Relaxed structures from a DFT study of Ag on W's site at the top of the slip by 1/2[1-11] on (110) in W (Im-3m)

They can include metastable forms and reference structures, such as a clean host or a free molecule. Learned potentials proposed many of the starting structures, and made any amorphous part.

A guest at one site (AgW119), relaxed in r2SCAN with the slip held:
120
Lattice="7.3183 -5.1748 0 1.8296 10.3497 0 0.4574 -1.2937 22.5901" pbc="T T T"
W 5.49 -3.882 1.029
W 1.829 -1.294 1.028
W 4.574 -1.293 1.026
W 7.318 -1.294 1.029
W 0.915 1.294 1.029
W 3.659 1.293 1.029
W 6.403 1.294 1.03
W 2.744 3.882 1.026
W 5.488 3.881 1.029
W 8.233 3.881 1.026
W 1.83 6.468 1.03
W 4.575 6.47 1.03
W 7.32 -5.174 3.272
W 3.659 -2.587 3.271
W 6.4 -2.586 3.271
W 2.748 -0.001 3.271
W 5.489 0 3.271
W 8.234 -0.001 3.269
W 1.828 2.586 3.272
W 4.572 2.588 3.27
W 7.317 2.588 3.27
W 3.66 5.174 3.271
W 6.406 5.174 3.27
W 2.743 7.763 3.269
W 5.487 -3.878 5.511
W 1.835 -1.297 5.512
W 4.574 -1.294 5.527
W 7.313 -1.291 5.511
W 0.915 1.294 5.504
W 3.661 1.29 5.51
W 6.402 1.295 5.506
W 2.744 3.884 5.505
W 5.489 3.88 5.515
W 8.234 3.879 5.505
W 1.829 6.469 5.509
W 4.575 6.467 5.506
W 7.304 -5.192 7.727
W 3.668 -2.594 7.744
W 5.482 0.008 7.744
W 8.226 0.006 7.74
W 1.843 2.604 7.726
W 4.575 2.584 7.744
W 7.321 2.584 7.744
W 3.658 5.179 7.743
W 6.401 5.177 7.743
W 2.751 7.756 7.74
W 6.426 -2.607 7.767
W 2.721 0.019 7.767
W 5.45 -3.879 10.036
W 1.849 -1.373 9.971
W 4.574 -1.29 9.954
W 7.297 -1.218 9.972
Ag 0.916 1.295 9.995
W 3.698 1.288 10.039
W 6.43 1.322 10.001
W 2.716 3.862 9.973
W 5.487 3.881 9.968
W 8.261 3.903 9.973
W 4.549 6.441 10.001
W 1.831 6.467 10.008
W 6.838 -3.87 12.406
W 3.192 -1.264 12.396
W 5.958 -1.321 12.402
W 2.306 1.284 12.407
W 5.041 1.295 12.449
W 7.77 1.278 12.443
W 1.392 3.897 12.427
W 4.123 3.883 12.404
W 6.854 3.877 12.406
W 3.209 6.485 12.44
W 2.266 9.04 12.426
W 5.938 6.466 12.45
W 1.374 0.004 14.65
W 5.029 -2.584 14.655
W 7.774 -2.592 14.65
W 4.117 -0.002 14.655
W 6.865 -0.007 14.671
W 3.202 2.593 14.663
W 5.944 2.591 14.666
W 8.687 2.59 14.667
W 2.293 5.171 14.667
W 5.032 5.173 14.665
W 7.777 5.17 14.663
W 4.112 7.769 14.671
W 6.861 -3.879 16.891
W 3.202 -1.292 16.895
W 5.945 -1.295 16.895
W 2.286 1.292 16.891
W 5.031 1.293 16.896
W 7.775 1.292 16.898
W 1.373 3.879 16.899
W 4.117 3.88 16.898
W 6.862 3.882 16.898
W 3.202 6.47 16.898
W 5.947 6.469 16.897
W 2.287 9.057 16.9
W 5.032 -2.587 19.136
W 7.775 -2.589 19.135
W 1.373 0.002 19.134
W 4.115 0 19.136
W 6.861 0 19.135
W 3.202 2.588 19.136
W 5.947 2.586 19.137
W 8.691 2.589 19.137
W 2.286 5.174 19.136
W 5.032 5.176 19.135
W 7.775 5.175 19.137
W 4.117 7.762 19.137
W 6.862 -3.882 21.378
W 3.201 -1.292 21.378
W 5.945 -1.295 21.379
W 2.287 1.294 21.38
W 5.032 1.293 21.378
W 7.776 1.292 21.38
W 1.371 3.882 21.378
W 4.116 3.881 21.379
W 6.86 3.882 21.379
W 3.203 6.469 21.379
W 5.947 6.468 21.38
W 2.287 9.056 21.379

A guest at one site (AgW119), relaxed in r2SCAN with the slip held:
120
Lattice="7.3183 -5.1748 0 1.8296 10.3497 0 0.4574 -1.2937 22.5901" pbc="T T T"
W 5.487 -3.88 1.03
W 1.831 -1.295 1.029
W 4.574 -1.294 1.027
W 7.319 -1.294 1.027
W 0.913 1.293 1.028
W 3.658 1.294 1.027
W 6.403 1.294 1.027
W 2.745 3.881 1.027
W 5.49 3.88 1.027
W 8.234 3.882 1.028
W 1.829 6.47 1.027
W 4.574 6.468 1.026
W 7.318 -5.175 3.267
W 3.659 -2.588 3.284
W 6.4 -2.585 3.266
W 2.747 -0.002 3.266
W 5.488 0 3.267
W 8.233 0 3.271
W 1.832 2.589 3.264
W 4.574 2.588 3.272
W 7.316 2.585 3.264
W 3.659 5.176 3.267
W 6.401 5.177 3.266
W 2.748 7.76 3.265
W 5.504 -3.894 5.531
W 1.815 -1.282 5.532
W 4.573 -1.294 5.504
W 7.315 -1.29 5.504
W 0.927 1.312 5.483
W 3.663 1.292 5.507
W 6.402 1.291 5.508
W 2.746 3.884 5.508
W 5.484 3.883 5.507
W 8.223 3.864 5.481
W 1.832 6.465 5.505
W 4.574 6.469 5.505
W 3.659 -2.588 7.738
W 6.387 -2.546 7.746
W 5.502 0.011 7.743
W 8.234 0.001 7.743
W 1.811 2.568 7.737
W 4.574 2.588 7.742
W 7.336 2.608 7.737
W 3.646 5.162 7.743
W 2.762 7.722 7.746
Ag 7.316 -5.177 7.775
W 2.786 0 7.754
W 6.363 5.175 7.755
W 5.502 -3.899 9.944
W 1.817 -1.276 9.946
W 4.561 -1.295 10.005
W 7.321 -1.279 9.993
W 3.671 1.295 9.982
W 6.396 1.293 9.983
W 0.918 1.356 10.037
W 8.23 3.821 10.037
W 2.752 3.883 9.984
W 5.476 3.879 9.985
W 1.826 6.455 9.99
W 4.587 6.468 10.005
W 6.863 -3.878 12.416
W 3.193 -1.302 12.411
W 5.948 -1.286 12.43
W 2.294 1.287 12.434
W 5.029 1.291 12.424
W 7.776 1.3 12.416
W 1.372 3.874 12.417
W 4.12 3.885 12.426
W 6.854 3.886 12.437
W 3.2 6.462 12.429
W 5.955 6.477 12.407
W 2.283 9.054 12.417
W 5.031 -2.587 14.662
W 7.778 -2.589 14.665
W 1.374 -0.002 14.662
W 4.119 -0.002 14.666
W 6.863 -0.001 14.663
W 3.202 2.588 14.665
W 5.946 2.587 14.666
W 8.69 2.588 14.667
W 2.284 5.175 14.663
W 5.029 5.177 14.668
W 7.774 5.178 14.662
W 4.117 7.762 14.661
W 6.861 -3.881 16.897
W 3.201 -1.294 16.897
W 5.947 -1.294 16.898
W 2.287 1.292 16.898
W 5.031 1.293 16.897
W 7.776 1.294 16.898
W 1.372 3.881 16.898
W 4.117 3.881 16.897
W 6.86 3.882 16.898
W 3.201 6.469 16.9
W 5.947 6.469 16.896
W 2.287 9.056 16.896
W 5.03 -2.587 19.136
W 7.775 -2.587 19.137
W 1.372 -0.001 19.136
W 4.117 0 19.136
W 6.861 0 19.136
W 3.202 2.587 19.136
W 5.945 2.588 19.137
W 8.691 2.588 19.137
W 2.288 5.175 19.136
W 5.032 5.175 19.137
W 7.776 5.175 19.135
W 4.117 7.763 19.135
W 6.861 -3.881 21.379
W 3.201 -1.293 21.379
W 5.945 -1.295 21.38
W 2.287 1.295 21.378
W 5.032 1.294 21.379
W 7.776 1.293 21.378
W 1.372 3.881 21.38
W 4.117 3.881 21.38
W 6.861 3.881 21.38
W 3.202 6.469 21.379
W 5.946 6.468 21.377
W 2.288 9.056 21.38

A guest at one site (AgW119), relaxed in r2SCAN with the slip held:
120
Lattice="7.3183 -5.1748 0 1.8296 10.3497 0 0.4574 -1.2937 22.5901" pbc="T T T"
W 5.486 -3.88 1.023
W 1.832 -1.295 1.022
W 4.574 -1.293 1.041
W 7.315 -1.292 1.022
W 0.915 1.294 1.021
W 3.662 1.291 1.022
W 6.403 1.293 1.024
W 2.747 3.884 1.022
W 5.488 3.881 1.029
W 8.231 3.879 1.022
W 1.83 6.468 1.029
W 4.574 6.47 1.025
W 7.302 -5.198 3.233
W 1.845 2.608 3.231
W 3.659 -2.585 3.263
W 6.42 -2.6 3.287
W 2.729 0.013 3.287
W 5.489 -0.002 3.262
W 8.231 0.004 3.267
W 4.579 2.587 3.268
W 7.314 2.582 3.271
W 3.663 5.18 3.271
W 6.398 5.176 3.268
W 2.746 7.759 3.268
W 5.446 -3.878 5.514
W 1.844 -1.331 5.511
W 4.574 -1.294 5.509
W 7.303 -1.258 5.512
Ag 0.916 1.296 5.502
W 3.701 1.29 5.512
W 6.414 1.307 5.509
W 2.729 3.859 5.506
W 5.489 3.88 5.512
W 8.248 3.904 5.507
W 1.83 6.468 5.511
W 4.564 6.455 5.509
W 6.423 -2.602 7.722
W 2.725 0.014 7.722
W 8.234 0.003 7.746
W 4.579 2.587 7.744
W 7.318 2.584 7.746
W 3.66 5.178 7.745
W 6.399 5.176 7.745
W 2.743 7.759 7.747
W 7.313 -5.193 7.785
W 3.662 -2.587 7.757
W 5.486 0 7.756
W 1.836 2.606 7.784
W 5.491 -3.887 9.997
W 1.841 -1.296 9.994
W 4.575 -1.292 9.962
W 7.307 -1.291 9.994
W 0.915 1.292 9.994
W 3.658 1.3 9.995
W 6.402 1.294 9.989
W 2.754 3.885 9.997
W 5.487 3.881 9.98
W 8.223 3.876 9.996
W 1.83 6.468 9.982
W 4.575 6.47 9.99
W 6.859 -3.881 12.425
W 3.205 -1.294 12.42
W 5.944 -1.296 12.421
W 2.288 1.296 12.425
W 5.034 1.292 12.424
W 7.778 1.293 12.421
W 1.369 3.878 12.429
W 4.114 3.881 12.421
W 6.863 3.881 12.42
W 3.2 6.471 12.422
W 5.942 6.469 12.427
W 2.291 9.06 12.429
W 5.032 -2.587 14.665
W 7.774 -2.588 14.666
W 1.374 0.001 14.664
W 4.117 0 14.664
W 6.861 0 14.665
W 3.203 2.587 14.666
W 5.947 2.588 14.662
W 8.69 2.589 14.664
W 2.287 5.174 14.664
W 5.031 5.175 14.663
W 7.775 5.175 14.666
W 4.117 7.762 14.666
W 6.861 -3.882 16.897
W 3.201 -1.294 16.896
W 5.946 -1.293 16.898
W 2.287 1.294 16.898
W 5.032 1.293 16.897
W 7.776 1.294 16.897
W 1.371 3.881 16.897
W 4.117 3.881 16.897
W 6.86 3.882 16.897
W 3.203 6.468 16.897
W 5.946 6.469 16.898
W 2.287 9.056 16.898
W 5.031 -2.588 19.135
W 7.776 -2.587 19.137
W 1.373 0 19.137
W 4.116 0 19.136
W 6.861 0 19.138
W 3.202 2.588 19.134
W 5.946 2.587 19.136
W 8.69 2.587 19.134
W 2.288 5.175 19.137
W 5.031 5.175 19.138
W 7.776 5.175 19.136
W 4.116 7.762 19.137
W 6.859 -3.88 21.38
W 3.205 -1.296 21.379
W 5.946 -1.294 21.378
W 2.286 1.293 21.378
W 5.03 1.295 21.377
W 7.775 1.293 21.377
W 1.373 3.88 21.377
W 4.118 3.882 21.378
W 6.862 3.88 21.377
W 3.2 6.47 21.378
W 5.946 6.469 21.379
W 2.287 9.057 21.378

A guest at one site (AgW119), relaxed in r2SCAN with the slip held:
120
Lattice="7.3183 -5.1748 0 1.8296 10.3497 0 0.4574 -1.2937 22.5901" pbc="T T T"
W 5.506 -3.894 1.048
W 1.812 -1.281 1.049
W 4.574 -1.296 1.02
W 7.317 -1.29 1.027
W 0.932 1.315 0.992
W 3.663 1.293 1.026
W 6.4 1.289 1.029
W 2.748 3.886 1.028
W 5.485 3.882 1.026
W 8.218 3.861 0.991
W 1.83 6.465 1.027
W 4.574 6.47 1.02
Ag 7.316 -5.179 3.268
W 3.659 -2.587 3.271
W 6.389 -2.55 3.271
W 2.789 -0.003 3.27
W 5.499 0.015 3.271
W 8.234 0.001 3.272
W 1.814 2.563 3.271
W 4.574 2.588 3.272
W 7.334 2.612 3.271
W 3.649 5.159 3.272
W 6.359 5.18 3.271
W 2.759 7.725 3.272
W 5.505 -3.894 5.49
W 1.813 -1.281 5.489
W 4.574 -1.295 5.518
W 7.317 -1.291 5.514
W 0.929 1.315 5.547
W 3.663 1.293 5.513
W 6.401 1.289 5.511
W 2.748 3.886 5.511
W 5.485 3.882 5.514
W 8.219 3.86 5.548
W 1.831 6.466 5.513
W 4.574 6.47 5.52
W 7.319 -5.175 7.75
W 3.659 -2.587 7.728
W 5.488 -0.002 7.746
W 8.233 0 7.745
W 4.574 2.588 7.743
W 3.66 5.177 7.747
W 6.4 -2.585 7.752
W 2.748 -0.003 7.751
W 1.835 2.59 7.752
W 7.313 2.584 7.753
W 6.4 5.178 7.752
W 2.749 7.76 7.753
W 5.487 -3.88 9.983
W 1.832 -1.296 9.983
W 4.574 -1.295 9.989
W 7.321 -1.296 9.988
W 0.912 1.292 9.986
W 3.659 1.293 9.989
W 6.404 1.295 9.986
W 2.743 3.881 9.986
W 5.488 3.883 9.989
W 8.236 3.882 9.986
W 1.827 6.473 9.99
W 4.575 6.468 9.989
W 6.861 -3.879 12.422
W 3.201 -1.291 12.424
W 5.944 -1.294 12.419
W 2.286 1.294 12.424
W 5.032 1.294 12.42
W 7.776 1.289 12.422
W 1.373 3.882 12.421
W 4.116 3.879 12.42
W 6.861 3.881 12.424
W 3.204 6.471 12.424
W 5.946 6.466 12.423
W 2.288 9.056 12.42
W 5.031 -2.588 14.663
W 7.774 -2.587 14.663
W 1.371 0.001 14.663
W 4.117 0 14.663
W 6.861 0 14.662
W 3.202 2.588 14.663
W 5.946 2.587 14.664
W 8.691 2.587 14.662
W 2.288 5.174 14.662
W 5.032 5.175 14.664
W 7.777 5.174 14.661
W 4.117 7.763 14.662
W 6.861 -3.881 16.898
W 3.201 -1.293 16.897
W 5.945 -1.294 16.898
W 2.287 1.295 16.895
W 5.031 1.293 16.897
W 7.776 1.292 16.895
W 1.372 3.881 16.898
W 4.117 3.882 16.898
W 6.862 3.88 16.897
W 3.201 6.469 16.897
W 5.946 6.468 16.895
W 2.287 9.056 16.897
W 5.032 -2.587 19.136
W 7.777 -2.588 19.134
W 1.371 -0.001 19.135
W 4.115 0.001 19.134
W 6.861 0 19.136
W 3.202 2.587 19.136
W 5.947 2.587 19.134
W 8.691 2.588 19.136
W 2.286 5.176 19.135
W 5.031 5.175 19.135
W 7.774 5.177 19.137
W 4.119 7.76 19.137
W 6.858 -3.879 21.373
W 3.205 -1.296 21.374
W 5.945 -1.295 21.377
W 2.289 1.297 21.372
W 5.031 1.294 21.382
W 7.773 1.291 21.372
W 1.372 3.881 21.381
W 4.118 3.882 21.376
W 6.858 3.883 21.374
W 3.205 6.467 21.374
W 5.946 6.468 21.394
W 2.287 9.056 21.372

A guest at one site (AgW119), relaxed in r2SCAN with the slip held:
120
Lattice="7.3183 -5.1748 0 1.8296 10.3497 0 0.4574 -1.2937 22.5901" pbc="T T T"
W 5.444 -3.878 1.029
W 1.845 -1.332 1.028
W 4.574 -1.294 1.028
W 7.302 -1.256 1.028
Ag 0.917 1.297 1.029
W 3.704 1.29 1.028
W 6.414 1.308 1.029
W 2.728 3.856 1.028
W 5.488 3.88 1.028
W 8.25 3.907 1.028
W 1.829 6.468 1.029
W 4.564 6.454 1.029
W 7.302 -5.195 3.307
W 3.659 -2.585 3.28
W 6.42 -2.6 3.253
W 2.727 0.012 3.253
W 5.489 -0.001 3.28
W 8.232 0.003 3.274
W 1.846 2.607 3.308
W 4.579 2.587 3.274
W 7.314 2.582 3.271
W 3.663 5.18 3.271
W 6.399 5.176 3.274
W 2.745 7.759 3.274
W 5.485 -3.879 5.516
W 1.832 -1.295 5.516
W 4.574 -1.294 5.497
W 7.316 -1.292 5.516
W 0.914 1.294 5.518
W 3.663 1.291 5.515
W 6.402 1.292 5.513
W 2.748 3.884 5.518
W 5.489 3.881 5.509
W 8.229 3.878 5.517
W 1.83 6.468 5.509
W 4.576 6.47 5.513
W 7.319 -5.173 7.746
W 3.659 -2.587 7.746
W 6.401 -2.586 7.745
W 2.747 -0.002 7.743
W 5.489 0 7.746
W 8.234 -0.002 7.746
W 1.83 2.587 7.746
W 4.573 2.588 7.747
W 7.319 2.588 7.746
W 3.659 5.175 7.746
W 6.404 5.174 7.747
W 2.743 7.763 7.745
W 5.489 -3.881 9.987
W 1.829 -1.294 9.986
W 4.574 -1.293 9.988
W 7.319 -1.295 9.987
W 0.914 1.292 9.985
W 3.659 1.293 9.985
W 6.404 1.293 9.983
W 2.747 3.88 9.99
W 5.49 3.882 9.986
W 8.232 3.881 9.99
W 1.829 6.468 9.983
W 4.573 6.472 9.984
W 6.862 -3.88 12.422
W 3.202 -1.295 12.42
W 5.946 -1.293 12.423
W 2.287 1.294 12.422
W 5.032 1.295 12.42
W 7.776 1.293 12.421
W 1.371 3.883 12.422
W 4.116 3.882 12.423
W 6.86 3.88 12.423
W 3.202 6.467 12.42
W 5.947 6.465 12.421
W 2.287 9.056 12.423
W 5.031 -2.587 14.662
W 7.776 -2.588 14.664
W 1.372 0 14.663
W 4.116 0.001 14.663
W 6.86 0 14.664
W 3.202 2.588 14.661
W 5.946 2.587 14.663
W 8.691 2.587 14.661
W 2.287 5.176 14.663
W 5.032 5.175 14.665
W 7.776 5.174 14.663
W 4.117 7.762 14.662
W 6.859 -3.88 16.898
W 3.203 -1.296 16.898
W 5.946 -1.294 16.895
W 2.287 1.293 16.897
W 5.03 1.295 16.896
W 7.776 1.294 16.895
W 1.373 3.88 16.895
W 4.117 3.882 16.896
W 6.862 3.88 16.895
W 3.201 6.469 16.896
W 5.946 6.469 16.896
W 2.288 9.057 16.896
W 7.773 -2.586 19.13
W 1.372 0 19.13
W 4.12 -0.002 19.13
W 6.86 -0.001 19.133
W 3.204 2.591 19.13
W 5.946 2.587 19.138
W 8.689 2.585 19.13
W 2.287 5.175 19.137
W 5.032 5.175 19.134
W 7.773 5.177 19.131
W 4.12 7.761 19.13
W 5.031 -2.588 19.15
W 2.303 1.314 21.341
W 2.27 9.034 21.343
W 6.88 -3.894 21.399
W 3.183 -1.28 21.399
W 5.946 -1.295 21.37
W 5.036 1.292 21.377
W 7.771 1.289 21.379
W 1.37 3.885 21.377
W 4.12 3.887 21.379
W 6.856 3.882 21.377
W 3.203 6.465 21.378
W 5.947 6.47 21.37
